Relaxed surfaces of Ni2Ga3 (P-3m1)

Miller indices refer to the conventional cell with roughly a = 4.0 Å, c = 4.9 Å. A slab's termination, or an adsorbate's site, needn't be the most stable one. Unless it was free, the lattice is the bulk crystal's, which may come from another functional.

A (01-11) slab (9 Ga and 6 Ni atoms), relaxed in RPBE:
15
Lattice="4.121 0 0 -2.0605 6.1055 0 0 0 21.5446" pbc="T T F"
Ga 2.06 3.528 7.229
Ni 0 4.917 7.499
Ga 0 0.156 7.642
Ni 2.06 1.297 8.42
Ga 0 2.815 8.763
Ga 0 5.386 9.917
Ni 0 0.82 10.205
Ga 2.06 2.086 10.772
Ni 0 3.352 11.339
Ga 2.06 4.891 11.628
Ga 0 1.357 12.781
Ni 2.06 2.875 13.124
Ga 0 4.016 13.903
Ni 2.06 5.361 14.045
Ga 2.06 0.644 14.316

A (01-11) slab with H added as an adsorbate (18 Ga, 1 H and 12 Ni atoms), relaxed in RPBE with the first 16 atoms held:
31
Lattice="2.0605 6.1055 0 -8.242 0 0 0 0 21.5446" pbc="T T F"
Ga -6.181 3.528 5.979
Ga -2.06 3.528 5.979
Ni -4.121 4.917 6.249
Ni 0 4.917 6.249
Ga -4.121 0.156 6.392
Ga 0 0.156 6.392
Ni -6.181 1.297 7.17
Ni -2.06 1.297 7.17
Ga -4.121 2.815 7.513
Ga 0 2.815 7.513
Ga -4.121 5.386 8.667
Ga 0 5.386 8.667
Ni -4.121 0.82 8.955
Ni 0 0.82 8.955
Ga -6.181 2.086 9.522
Ga -2.06 2.086 9.522
Ni -4.13 3.349 10.099
Ni 0.009 3.344 10.107
Ga -6.184 4.886 10.361
Ga -2.059 4.895 10.363
Ga -0.001 1.336 11.532
Ga -4.121 1.362 11.52
Ni -6.188 2.881 11.937
Ni -2.054 2.86 11.877
Ga -4.055 4.078 12.543
Ga -0.059 4.082 12.557
Ni -6.179 5.309 12.817
Ni -2.058 5.409 12.808
Ga -6.188 0.634 13.059
Ga -2.055 0.663 13.085
H -6.132 3.732 13.366

A (01-11) slab with H added as an adsorbate (18 Ga, 1 H and 12 Ni atoms), relaxed in RPBE with the first 16 atoms held:
31
Lattice="2.0605 6.1055 0 -8.242 0 0 0 0 21.5446" pbc="T T F"
Ga -6.181 3.528 5.979
Ga -2.06 3.528 5.979
Ni -4.121 4.917 6.249
Ni 0 4.917 6.249
Ga -4.121 0.156 6.392
Ga 0 0.156 6.392
Ni -6.181 1.297 7.17
Ni -2.06 1.297 7.17
Ga -4.121 2.815 7.513
Ga 0 2.815 7.513
Ga -4.121 5.386 8.667
Ga 0 5.386 8.667
Ni -4.121 0.82 8.955
Ni 0 0.82 8.955
Ga -6.181 2.086 9.522
Ga -2.06 2.086 9.522
Ni -4.126 3.339 10.082
Ni 0.003 3.362 10.077
Ga -6.184 4.905 10.421
Ga -2.057 4.878 10.367
Ga -4.117 1.347 11.515
Ga 0.01 1.352 11.479
Ni -6.18 2.887 11.89
Ni -2.038 2.871 11.881
Ga -4.114 4.007 12.627
Ga 0.014 4.025 12.662
Ni -2.072 5.367 12.776
Ni -6.164 5.407 12.935
Ga -2.055 0.649 13.044
Ga -6.184 0.674 13.093
H -7.642 0.079 14.184

A (01-11) slab with H added as an adsorbate (18 Ga, 1 H and 12 Ni atoms), relaxed in RPBE with the first 16 atoms held:
31
Lattice="2.0605 6.1055 0 -8.242 0 0 0 0 21.5446" pbc="T T F"
Ga -6.181 3.528 5.979
Ga -2.06 3.528 5.979
Ni -4.121 4.917 6.249
Ni 0 4.917 6.249
Ga -4.121 0.156 6.392
Ga 0 0.156 6.392
Ni -6.181 1.297 7.17
Ni -2.06 1.297 7.17
Ga -4.121 2.815 7.513
Ga 0 2.815 7.513
Ga -4.121 5.386 8.667
Ga 0 5.386 8.667
Ni -4.121 0.82 8.955
Ni 0 0.82 8.955
Ga -6.181 2.086 9.522
Ga -2.06 2.086 9.522
Ni -4.124 3.344 10.094
Ni 0.001 3.356 10.07
Ga -6.181 4.907 10.417
Ga -2.072 4.875 10.369
Ga -4.124 1.35 11.52
Ga -0.015 1.347 11.475
Ni -6.192 2.898 11.883
Ni -2.069 2.86 11.89
Ga -0.013 4.008 12.625
Ga -4.138 4.022 12.667
Ni -2.06 5.366 12.776
Ni -6.202 5.404 12.932
Ga -6.194 0.655 13.033
Ga -2.063 0.668 13.108
H -0.624 0.099 14.165

A (11-20) slab (15 Ga and 10 Ni atoms), relaxed in RPBE:
25
Lattice="4.9538 0 0 0 7.1378 0 0 0 22.222" pbc="T T F"
Ga 0 0 6.869
Ga 1.772 2.426 6.932
Ga 3.182 4.712 6.932
Ni 4.271 2.37 7.062
Ni 0.683 4.767 7.062
Ga 3.158 1.184 8.994
Ga 1.796 5.954 8.994
Ni 0.694 1.171 9.102
Ga 0 3.569 9.064
Ni 4.259 5.967 9.102
Ga 0 0 11.111
Ga 1.799 2.366 11.111
Ni 4.249 2.388 11.111
Ni 0.705 4.75 11.111
Ga 3.154 4.771 11.111
Ni 0.694 1.171 13.12
Ni 4.259 5.967 13.12
Ga 3.158 1.184 13.228
Ga 0 3.569 13.158
Ga 1.796 5.954 13.228
Ni 4.271 2.37 15.16
Ni 0.683 4.767 15.16
Ga 1.772 2.426 15.29
Ga 3.182 4.712 15.29
Ga 0 0 15.353

A (11-20) slab with H added as an adsorbate (30 Ga, 1 H and 20 Ni atoms), relaxed in RPBE with the first 30 atoms held:
51
Lattice="4.9538 7.1378 0 -4.9538 7.1378 0 0 0 22.222" pbc="T T F"
Ga 0 0 5.619
Ga 0 7.138 5.619
Ga -1.772 4.712 5.682
Ga 3.182 4.712 5.682
Ga -3.182 9.563 5.682
Ga 1.772 9.563 5.682
Ni -0.683 2.37 5.812
Ni 0.683 4.767 5.812
Ni -0.683 9.508 5.812
Ni 0.683 11.905 5.812
Ga -3.158 5.954 7.744
Ga 1.796 5.954 7.744
Ga -1.796 8.322 7.744
Ga 3.158 8.322 7.744
Ga 0 3.569 7.814
Ga 0 10.707 7.814
Ni 0.694 1.171 7.852
Ni -0.694 5.967 7.852
Ni 0.694 8.308 7.852
Ni -0.694 13.105 7.852
Ga 0 0 9.861
Ni -0.705 2.388 9.861
Ni 0.705 4.75 9.861
Ga -1.799 4.771 9.861
Ga 3.154 4.771 9.861
Ga 0 7.138 9.861
Ga -3.154 9.504 9.861
Ni -0.705 9.526 9.861
Ga 1.799 9.504 9.861
Ni 0.705 11.887 9.861
Ni 0.697 1.188 11.896
Ga -0.001 3.569 11.9
Ga -3.185 5.977 11.937
Ni -0.697 5.951 11.896
Ga -1.769 8.296 11.934
Ni 0.705 8.317 11.887
Ga -0.001 10.707 11.911
Ni -0.705 13.097 11.886
Ga 1.788 5.952 12.018
Ga 3.165 8.323 12.017
Ni -0.671 9.508 13.922
Ni 0.67 11.906 13.922
Ni -0.622 2.404 13.978
Ni 0.621 4.734 13.977
Ga -1.828 4.799 14.008
Ga -3.126 9.474 14.006
Ga 3.164 4.692 14.083
Ga 0.021 7.146 14.121
Ga 4.933 7.13 14.12
Ga 1.789 9.584 14.081
H 0.011 3.562 15.001

A (11-20) slab with H added as an adsorbate (30 Ga, 1 H and 20 Ni atoms), relaxed in RPBE with the first 30 atoms held:
51
Lattice="4.9538 7.1378 0 -4.9538 7.1378 0 0 0 22.222" pbc="T T F"
Ga 0 0 5.619
Ga 0 7.138 5.619
Ga -1.772 4.712 5.682
Ga 3.182 4.712 5.682
Ga -3.182 9.563 5.682
Ga 1.772 9.563 5.682
Ni -0.683 2.37 5.812
Ni 0.683 4.767 5.812
Ni -0.683 9.508 5.812
Ni 0.683 11.905 5.812
Ga -3.158 5.954 7.744
Ga 1.796 5.954 7.744
Ga -1.796 8.322 7.744
Ga 3.158 8.322 7.744
Ga 0 3.569 7.814
Ga 0 10.707 7.814
Ni 0.694 1.171 7.852
Ni -0.694 5.967 7.852
Ni 0.694 8.308 7.852
Ni -0.694 13.105 7.852
Ga 0 0 9.861
Ni -0.705 2.388 9.861
Ni 0.705 4.75 9.861
Ga -1.799 4.771 9.861
Ga 3.154 4.771 9.861
Ga 0 7.138 9.861
Ga -3.154 9.504 9.861
Ni -0.705 9.526 9.861
Ga 1.799 9.504 9.861
Ni 0.705 11.887 9.861
Ni 0.692 1.169 11.872
Ga 0.026 3.576 11.93
Ni -0.678 5.953 11.887
Ga 1.792 5.974 11.935
Ni 0.693 8.307 11.897
Ga 0.053 10.704 11.9
Ni -0.711 13.09 11.9
Ga -3.151 5.955 11.986
Ga -1.796 8.314 11.955
Ga 3.16 8.333 12.002
Ni -0.673 2.382 13.931
Ni -0.703 9.535 13.912
Ni 0.7 11.912 13.924
Ni 0.699 4.851 13.978
Ga -3.184 9.53 14.041
Ga -1.768 4.711 14.092
Ga 3.225 4.683 14.052
Ga -4.941 7.141 14.098
Ga -0.104 7.17 14.097
Ga 1.767 9.573 14.077
H 1.775 5.393 14.993
